Relaxed point defects in Ag3SbSe2S2 (C2)

Each is one defect in a periodic cell, named by the atoms that it adds and removes. Nearby atoms may have rearranged, and its site needn't be the most stable one. Unless it was free, the lattice is the bulk crystal's, which may come from another functional.

Ag in place of one S atom (Ag19S11Sb6Se12, charge -1), loosely relaxed in r2SCAN+rVV10:
48
Lattice="3.587 -8.5463 5.2606 3.587 8.5463 5.2606 -5.4551 0 11.0228" pbc="T T T"
S 0.37 -1.427 1.871
Ag 1.43 -0.288 3.852
S 2.222 -3.593 3.967
Se -0.494 1.516 4.4
Se 1.699 -1.472 6.189
Se 1.356 4.23 6.241
Ag -0.669 2.291 6.789
Ag -0.461 -2.955 6.887
S 3.965 1.572 7.247
S -2.321 -1.291 7.354
Sb 2.525 -5.18 7.938
Sb 2.176 0.171 8.046
Sb 2.16 5.853 8.064
S 0.482 -4.222 8.831
S 0.293 1.406 8.878
Ag 4.659 2.638 9.359
Ag -1.39 -0.37 9.465
Ag 5.497 -2.727 9.665
Se 3.098 -1.379 9.821
Se -3.297 1.787 9.887
Se 2.503 4.249 9.988
Ag 0.852 -7.951 10.691
Ag 0.88 -2.491 10.764
Ag 0.269 3.194 10.873
Se 5.06 1.556 11.671
Se -1.366 -1.444 11.782
Se -1.761 4.562 11.87
Ag 2.988 -0.241 12.12
Ag -3.184 2.244 12.382
Ag -3.349 -3.349 12.511
S 1.59 -4.211 12.574
S 1.303 1.595 12.577
Sb -0.608 -4.918 13.321
Sb -0.441 0.228 13.461
Sb -0.501 5.991 13.583
S 3.996 -1.296 14.136
S -2.225 1.476 14.479
Ag 2.476 2.478 14.598
Ag 2.493 -3.284 14.699
Se 0.711 -1.156 15.246
Se 0.464 4.366 15.338
Ag -1.494 -2.138 15.946
Ag -1.711 -5.148 16.146
Ag -1.772 3.413 16.336
Ag -1.787 -7.987 16.371
Se 2.317 1.66 17.022
Ag 0.171 -0.131 17.554
S 1.35 -1.068 19.579

Ag in place of one S atom (Ag19S11Sb6Se12, charge +2, atomic moments summing to 0.8 μB), relaxed in r2SCAN+rVV10:
48
Lattice="3.587 -8.5463 5.2606 3.587 8.5463 5.2606 -5.4551 0 11.0228" pbc="T T T"
S 0.51 -1.377 2.08
Ag 1.441 -0.097 4.042
Se -0.586 1.554 4.525
Ag 3.622 -5.656 5.432
Se 1.559 -1.467 6.251
Se 1.381 4.25 6.394
Ag -0.649 2.42 6.914
S 3.98 1.605 7.242
Ag -0.607 -2.791 7.329
S -2.407 -1.128 7.347
Sb 2.622 -5.092 8.106
Sb 2.247 0.183 8.064
Sb 2.243 5.911 8.151
S 0.472 -4.287 8.906
S 0.404 1.453 8.921
Ag -1.242 -0.375 9.407
Ag 4.62 2.687 9.356
Ag 5.415 -2.784 9.726
Se 3.041 -1.44 9.844
Se -3.368 1.535 10.032
Se 2.982 4.551 10.186
Ag 6.973 0.029 10.63
Ag 0.724 -7.899 10.716
Ag 0.693 -2.415 10.665
Ag 0.678 3.356 10.696
Se -1.471 4.623 11.583
Se 5.091 1.682 11.728
Se -1.468 -1.355 11.75
Ag 2.98 -0.235 12.082
Ag -3.483 -3.242 12.315
Ag -2.85 2.564 12.343
S 1.329 -4.189 12.526
S 1.314 1.578 12.537
Sb -0.507 -5.416 13.409
Sb -0.478 0.271 13.438
Sb -0.536 6.007 13.496
S 4.067 -1.205 14.106
S -2.298 -4.112 14.401
Ag 2.444 -3.074 14.401
S -2.243 1.556 14.467
Ag 2.417 2.463 14.559
Se 0.537 -1.232 15.206
Se 0.416 4.384 15.216
Ag -1.8 -2.106 15.959
Ag -1.839 3.437 16.258
Se 2.033 1.6 16.945
Ag -0.027 -0.226 17.466
S 1.19 -1.195 19.455

Ag in place of one Se atom (Ag19S12Sb6Se11, charge +1), loosely relaxed in r2SCAN+rVV10:
48
Lattice="3.587 -8.5463 5.2606 3.587 8.5463 5.2606 -5.4551 0 11.0228" pbc="T T T"
S 0.397 -1.302 1.905
Ag 1.558 -0.336 3.826
Ag 0.812 2.09 4.989
Ag 3.36 -2.309 5.277
Ag 3.543 3.272 5.313
Se 1.384 4.722 5.879
Se 1.161 -1.096 6.181
Ag -0.49 -3.427 6.907
S 3.909 -4.208 6.98
S 4.072 1.588 7.211
Ag -0.228 3.245 7.365
S -2.13 -1.566 7.466
Sb 2.248 0.304 8.02
Sb 2.22 5.904 8.045
Sb 2.498 -5.655 8.317
Ag 5.029 -2.705 8.502
S 0.689 -4.159 8.925
S 0.44 1.541 8.952
Ag 5.238 2.462 9.306
Ag -1.162 -0.32 9.381
Se 3.066 -1.287 9.79
Se 3.151 4.288 9.757
Se -3.148 1.51 9.923
Ag 0.759 -2.208 10.719
Ag 0.885 3.416 10.801
Se -1.492 -1.283 11.74
Se 5.005 1.527 11.671
Se -1.372 4.41 11.7
Ag 2.915 -0.242 12.142
Ag -3.411 2.616 12.209
Ag -3.435 -3.148 12.429
S 1.239 -4.08 12.544
S 1.234 1.531 12.655
Sb -0.499 -5.458 13.446
Sb -0.565 0.241 13.543
Sb -0.484 5.859 13.577
S 4.005 -1.298 14.12
S -2.429 1.625 14.297
S -2.294 -4.205 14.369
Ag 2.454 2.766 14.431
Ag 2.271 -3.091 14.602
Se 0.211 -1.36 15.346
Se 0.34 4.296 15.37
Ag -1.811 -7.903 16.349
Ag 3.897 -0.093 16.342
Se 2.136 1.679 16.825
Ag 0.3 -0.243 17.676
S 1.464 -1.173 19.693

Ag in place of one Se atom (Ag19S12Sb6Se11, charge -1), loosely relaxed in r2SCAN+rVV10:
48
Lattice="3.587 -8.5463 5.2606 3.587 8.5463 5.2606 -5.4551 0 11.0228" pbc="T T T"
S 0.478 -1.257 1.924
Ag 1.883 -0.518 3.742
Ag 0.404 1.476 5.01
Ag 3.421 -2.268 5.428
Se 1.389 3.782 5.633
Se 1.068 -1.014 6.144
Ag -0.548 -3.252 6.846
S 3.904 -4.187 7.032
S 4.012 1.387 7.213
S -2.288 -1.412 7.414
Ag -0.301 3.095 7.456
Sb 1.949 6.112 7.68
Sb 2.433 -5.8 8.094
Sb 2.163 0.228 8.126
S 0.521 -4.412 8.74
Ag 4.823 2.994 8.933
Ag 4.884 -2.958 8.987
S 0.407 1.482 9.127
Ag -1.219 -0.416 9.391
Se 2.868 4.628 9.607
Se 2.895 -1.421 9.889
Se -3.114 1.573 10.023
Ag 0.615 -2.575 10.559
Ag 0.812 3.55 10.781
Se 5.095 1.674 11.225
Se -1.424 -1.4 11.734
Se -1.469 4.517 11.651
Ag 3.143 0.03 12.072
Ag -3.565 -3.22 12.349
Ag -3.381 2.632 12.387
S 1.275 -4.106 12.636
S 1.295 1.669 12.655
Sb -0.447 0.247 13.42
Sb -0.531 -5.333 13.648
Sb -0.54 5.882 13.563
S 4.039 -0.914 14.221
S -2.235 1.555 14.324
S -2.317 -3.964 14.427
Ag 2.471 -2.867 14.528
Ag 2.566 2.336 14.737
Se 0.277 -1.307 15.302
Se 0.538 4.348 15.287
Ag -1.576 3.233 16.307
Ag -1.686 -8.03 16.361
Ag 3.7 0.188 16.374
Se 1.876 1.784 17.165
Ag 0.162 -0.493 17.725
S 1.325 -1.311 19.758

Ag in place of one Sb atom (Ag19S12Sb5Se12, charge -4), loosely relaxed in r2SCAN+rVV10:
48
Lattice="3.587 -8.5463 5.2606 3.587 8.5463 5.2606 -5.4551 0 11.0228" pbc="T T T"
S 0.468 -1.297 1.915
Ag 1.163 -0.062 4.023
Se -0.66 1.742 4.489
Ag 3.431 3.399 5.201
Se 1.46 -1.449 6.202
Se 1.24 4.346 6.265
Ag -0.679 -3.182 6.856
Ag -0.7 2.405 6.914
S 4.3 -4.003 7.045
S 3.969 1.49 7.115
S -2.37 -1.306 7.344
Ag 2.232 -4.837 8.02
Sb 2.219 0.128 8.015
Sb 2.225 5.941 8.01
S 0.478 1.497 8.922
S 0.153 -4.027 8.985
Ag 5.129 2.391 9.13
Ag 5.109 -3.167 9.188
Ag -1.146 -0.406 9.333
Se 2.957 -1.445 9.841
Se 3.208 4.368 9.764
Se -3.125 1.517 10.005
Ag 0.887 -7.945 10.793
Ag 0.554 -2.368 10.776
Ag 1.016 3.403 10.821
Se 5.138 1.73 11.556
Se -1.3 4.251 11.729
Se -1.513 -1.152 11.807
Ag 3.312 -0.071 12.019
Ag -3.571 2.462 12.345
Ag -3.427 -3.183 12.369
S 1.49 1.548 12.634
S 1.293 -4.146 12.682
Sb -0.505 -5.461 13.524
Sb -0.501 0.448 13.523
Sb -0.514 5.873 13.528
S 4 -1.29 14.139
S -2.305 -4.16 14.384
S -2.492 1.558 14.408
Ag 2.421 -3.166 14.693
Ag 2.55 2.449 14.699
Se 0.496 -1.156 15.245
Se 0.291 4.262 15.323
Ag -1.872 -7.952 16.265
Ag -1.6 -2.352 16.27
Se 2.13 1.501 17.044
Ag 0.141 -0.411 17.714
S 1.354 -1.297 19.721

Ag in place of one Sb atom (Ag19S12Sb5Se12, charge -2), loosely relaxed in r2SCAN+rVV10:
48
Lattice="3.587 -8.5463 5.2606 3.587 8.5463 5.2606 -5.4551 0 11.0228" pbc="T T T"
S 0.43 -1.234 1.883
Ag 1.166 -0.047 3.958
Se -0.596 1.871 4.447
Ag 3.492 -7.899 5.263
Ag 3.455 3.401 5.251
Se 1.394 -1.351 6.198
Se 1.238 4.39 6.234
Ag -0.651 -3.162 6.923
Ag -0.658 2.439 6.884
S 4.309 -4.214 7.061
S 4.003 1.531 7.127
S -2.331 -1.306 7.338
Ag 2.22 -4.682 8.024
Sb 2.219 0.214 8.017
Sb 2.221 5.964 8.005
S 0.446 1.534 8.92
S 0.117 -4.251 8.969
Ag 5.105 -3.155 9.115
Ag 5.085 2.432 9.175
Ag -1.184 -0.35 9.344
Se 3.035 -1.351 9.833
Se 3.204 4.414 9.786
Se -3.199 1.484 10.004
Ag 0.741 -2.508 10.648
Ag 0.973 -7.88 10.774
Ag 0.992 3.412 10.773
Se 5.078 1.853 11.611
Se -1.393 -1.356 11.716
Se -1.295 4.319 11.717
Ag 3.291 -0.047 12.073
Ag -3.455 -3.113 12.377
Ag -3.299 2.401 12.382
S 1.302 1.467 12.606
S 1.325 -4.157 12.711
Sb -0.505 -5.443 13.531
Sb -0.51 0.199 13.518
Sb -0.505 5.915 13.525
S 4.046 -1.211 14.16
S -2.339 -4.169 14.358
S -2.316 1.473 14.441
Ag 2.458 -3.074 14.671
Ag 2.272 2.364 14.682
Se 0.385 -1.336 15.329
Se 0.285 4.312 15.325
Ag -1.76 -2.479 16.389
Se 2.203 1.464 17.065
Ag 0.165 -0.363 17.709
S 1.329 -1.298 19.722

Ag in place of one Sb atom (Ag19S12Sb5Se12, charge -3, atomic moments summing to 0.8 μB), loosely relaxed in r2SCAN+rVV10:
48
Lattice="3.587 -8.5463 5.2606 3.587 8.5463 5.2606 -5.4551 0 11.0228" pbc="T T T"
S 0.443 -1.27 1.905
Ag 1.156 -0.029 3.978
Se -0.637 1.834 4.444
Ag 3.465 3.42 5.214
Ag 3.548 -7.901 5.261
Se 1.442 -1.393 6.187
Se 1.248 4.35 6.239
Ag -0.647 -3.154 6.881
Ag -0.671 2.422 6.885
S 4.328 -4.133 7.052
S 3.991 1.505 7.123
S -2.35 -1.302 7.333
Ag 2.223 -4.665 8.021
Sb 2.219 0.175 8.015
Sb 2.221 5.939 8.008
S 0.451 1.506 8.916
S 0.111 -4.148 8.98
Ag 5.082 -3.135 9.151
Ag 5.102 2.411 9.16
Ag -1.138 -0.42 9.337
Se 3.193 4.368 9.78
Se 2.982 -1.39 9.85
Se -3.142 1.491 9.988
Ag 0.629 -2.442 10.717
Ag 0.926 -7.891 10.771
Ag 0.976 3.417 10.804
Se 5.12 1.818 11.602
Se -1.319 4.298 11.736
Se -1.473 -1.26 11.767
Ag 3.312 -0.034 12.06
Ag -3.467 -3.168 12.377
Ag -3.44 2.386 12.353
S 1.362 1.511 12.623
S 1.309 -4.154 12.697
Sb -0.504 -5.459 13.527
Sb -0.504 0.294 13.523
Sb -0.51 5.908 13.526
S 4.026 -1.255 14.148
S -2.32 -4.17 14.372
S -2.367 1.52 14.424
Ag 2.465 -3.143 14.684
Ag 2.423 2.373 14.694
Se 0.454 -1.254 15.291
Se 0.309 4.303 15.316
Ag -1.662 -2.427 16.338
Se 2.152 1.474 17.064
Ag 0.13 -0.417 17.72
S 1.342 -1.293 19.732

Ag in place of one Sb atom (Ag19S12Sb5Se12, charge -1, atomic moments summing to 0.8 μB), loosely relaxed in r2SCAN+rVV10:
48
Lattice="3.587 -8.5463 5.2606 3.587 8.5463 5.2606 -5.4551 0 11.0228" pbc="T T T"
S 0.428 -1.247 1.874
Ag 1.241 -0.088 3.92
Se -0.604 1.739 4.462
Ag 3.506 -7.972 5.209
Ag 3.468 3.405 5.264
Se 1.385 -1.309 6.185
Se 1.255 4.435 6.213
Ag -0.659 2.484 6.848
S 4.239 -4.234 6.981
Ag -0.535 -3.17 7.004
S 4.009 1.572 7.157
S -2.281 -1.344 7.361
Ag 2.232 -4.897 8.026
Sb 2.22 0.253 8.018
Sb 2.224 5.964 8.01
S 0.436 1.57 8.894
S 0.199 -4.263 9.041
Ag 4.98 -3.18 9.038
Ag 5.088 2.486 9.211
Ag -1.193 -0.297 9.353
Se 3.045 -1.313 9.844
Se 3.19 4.457 9.817
Se -3.22 1.475 10.014
Ag 0.769 -2.463 10.685
Ag 0.945 -7.941 10.819
Ag 0.989 3.401 10.765
Se 5.082 1.722 11.594
Se -1.383 -1.339 11.714
Se -1.281 4.348 11.701
Ag 3.215 -0.096 12.113
Ag -3.427 -3.097 12.384
Ag -3.23 2.464 12.369
S 1.29 1.497 12.616
S 1.322 -4.161 12.708
Sb -0.507 -5.45 13.53
Sb -0.511 0.211 13.517
Sb -0.504 5.924 13.523
S 4.046 -1.228 14.171
S -2.336 -4.165 14.356
S -2.3 1.505 14.439
Ag 2.419 -3.058 14.656
Ag 2.234 2.427 14.692
Se 0.367 -1.319 15.332
Se 0.282 4.339 15.333
Ag -1.795 -2.437 16.361
Se 2.211 1.459 17.054
Ag 0.164 -0.308 17.703
S 1.274 -1.347 19.692

Sb in place of one S atom (Ag18S11Sb7Se12, charge -1), loosely relaxed in r2SCAN+rVV10:
48
Lattice="3.587 -8.5463 5.2606 3.587 8.5463 5.2606 -5.4551 0 11.0228" pbc="T T T"
S 0.403 -1.282 1.883
Ag 1.535 -0.255 3.868
Se -0.561 1.525 4.522
Ag 3.464 -2.17 5.201
Ag 3.582 -7.826 5.301
Ag 3.586 3.426 5.274
Se 1.203 -1.233 6.233
Se 1.334 4.407 6.275
Ag -0.7 2.536 6.865
Sb 4.463 -3.978 6.967
Ag -0.66 -3.237 6.959
S 4.012 1.541 7.155
S -2.263 -1.323 7.345
Sb 2.284 -5.29 8.03
Sb 2.188 0.269 8.019
Sb 2.212 5.966 8.065
S 0.406 1.585 8.901
S 0.327 -4.226 8.994
Ag 5.14 2.492 9.193
Ag 5.27 -3.014 9.296
Ag -1.104 -0.391 9.36
Se 3.043 -1.321 9.795
Se 3.177 4.417 9.827
Se -3.125 1.478 9.916
Ag 0.888 3.481 10.723
Ag 0.794 -7.996 10.752
Ag 0.784 -2.307 10.76
Se 4.9 1.574 11.578
Se -1.462 -1.3 11.738
Se -1.358 4.373 11.786
Ag 2.905 -0.283 12.148
Ag -3.35 2.259 12.308
Ag -3.48 -3.182 12.388
S 1.279 -4.131 12.64
S 1.268 1.587 12.578
Sb -0.519 -5.455 13.484
Sb -0.485 0.254 13.489
Sb -0.49 5.996 13.545
S 3.954 -1.317 14.174
S -2.325 -4.17 14.363
S -2.258 1.553 14.404
Ag 2.339 2.427 14.649
Ag 2.359 -3.201 14.687
Se 0.351 -1.311 15.278
Se 0.387 4.387 15.298
Se 2.131 1.491 17.008
Ag 0.115 -0.387 17.679
S 1.399 -1.146 19.723

Sb in place of one Se atom (Ag18S12Sb7Se11, charge -1), relaxed in r2SCAN+rVV10:
48
Lattice="3.587 -8.5463 5.2606 3.587 8.5463 5.2606 -5.4551 0 11.0228" pbc="T T T"
S 0.487 -1.234 1.97
Ag 1.709 -0.342 3.93
Sb -0.181 1.554 4.705
Ag 3.507 3.363 5.206
Ag 3.606 -8.071 5.361
Se 0.978 3.687 5.796
Se 1.305 -1.298 6.301
Ag -0.815 -3.05 6.781
S 3.945 -4.044 6.989
S 4.007 1.499 7.127
Ag -0.998 2.152 7.291
S -2.401 -1.233 7.47
Sb 2.07 5.998 7.745
Sb 2.198 -5.391 7.936
Sb 2.275 0.195 8.114
S 0.334 -4.091 8.757
Ag 4.99 2.739 9.043
Ag 5.15 -3.303 9.092
S 0.563 1.527 9.115
Ag -1.249 -0.198 9.421
Se 3.076 4.586 9.668
Se 3.18 -1.397 9.87
Se -3.287 1.589 10.093
Ag 0.923 -2.485 10.724
Ag 0.914 -7.851 10.828
Ag 0.932 3.561 10.767
Se 4.93 1.613 11.383
Se -1.287 -1.413 11.702
Se -1.373 4.436 11.692
Ag 3.037 -0.282 12.18
Ag -3.539 -3.13 12.32
Ag -3.394 2.694 12.459
S 1.367 1.581 12.61
S 1.364 -4.17 12.77
Sb -0.401 0.218 13.425
Sb -0.545 -5.363 13.578
Sb -0.546 5.919 13.567
S 4.156 -1.065 14.255
S -2.192 1.506 14.288
S -2.342 -4.023 14.358
Ag 2.512 -2.906 14.626
Ag 2.439 2.539 14.658
Se 0.415 -1.252 15.326
Se 0.336 4.306 15.318
Ag -1.884 -2.188 16.233
Se 2.169 1.608 17.042
Ag 0.245 -0.294 17.724
S 1.23 -1.371 19.739

Sb in place of one Ag atom (Ag17S12Sb7Se12, charge +2), relaxed in r2SCAN+rVV10:
48
Lattice="3.587 -8.5463 5.2606 3.587 8.5463 5.2606 -5.4551 0 11.0228" pbc="T T T"
S 0.442 -1.306 1.914
Ag 1.629 -0.258 3.857
Se -0.409 1.583 4.462
Ag 3.595 3.523 5.372
Se 1.321 -1.303 6.201
Se 1.293 4.368 6.289
Ag -0.725 2.488 6.826
Ag -0.744 -3.108 6.893
S 4.001 -3.958 7.149
S 3.997 1.586 7.146
S -2.464 -1.354 7.35
Sb 2.174 -5.404 8.001
Sb 2.201 0.267 7.993
Sb 2.216 5.947 8.049
S 0.312 1.466 8.843
S 0.411 -4.088 8.879
Ag 5.088 2.621 9.12
Ag 5.093 -3.107 9.255
Ag -1.217 -0.484 9.323
Se 3.084 -1.279 9.797
Se 3.041 4.36 9.835
Se -3.146 1.592 9.901
Ag 0.889 -7.97 10.691
Ag 0.785 3.258 10.696
Ag 0.834 -2.228 10.759
Se 5.029 1.532 11.447
Se -1.422 -1.281 11.766
Se -1.505 4.293 11.776
Ag 3.053 -0.292 12.165
Ag -3.414 -3.17 12.443
Sb -3.507 2.515 12.499
S 1.328 -4.115 12.563
S 1.395 1.572 12.615
Sb -0.528 -5.343 13.383
Sb -0.326 0.204 13.5
Sb -0.587 5.921 13.653
S 3.988 -1.337 14.212
S -2.261 -4.119 14.448
Ag 2.387 -3.243 14.639
S -2.053 1.515 14.56
Ag 2.455 2.547 14.65
Se 0.496 -1.322 15.335
Se 0.406 4.358 15.363
Ag -1.77 -8.028 16.241
Ag -1.863 -2.134 16.194
Se 2.202 1.51 16.975
Ag 0.139 -0.25 17.64
S 1.215 -1.256 19.669
